Relaxed crystal structures

NdCrO3 (Pnma), relaxed in r2SCAN+U:
{"group": "Pnma", "cell": {"a": 5.517, "b": 7.714, "c": 5.428}, "sites": [["Nd", "4c", 0.0456, 0.25, 0.4895], ["Cr", "4a", 0, 0, 0], ["O", "4c", 0.4816, 0.25, 0.5805], ["O", "8d", 0.2113, 0.543, 0.7105]]}

TbVO3 (Pnma), relaxed in r2SCAN+U:
{"group": "Pnma", "cell": {"a": 5.693, "b": 7.547, "c": 5.284}, "sites": [["Tb", "4c", 0.0708, 0.25, 0.4807], ["V", "4a", 0, 0, 0], ["O", "4c", 0.4587, 0.25, 0.6113], ["O", "8d", 0.1901, 0.5554, 0.6962]]}
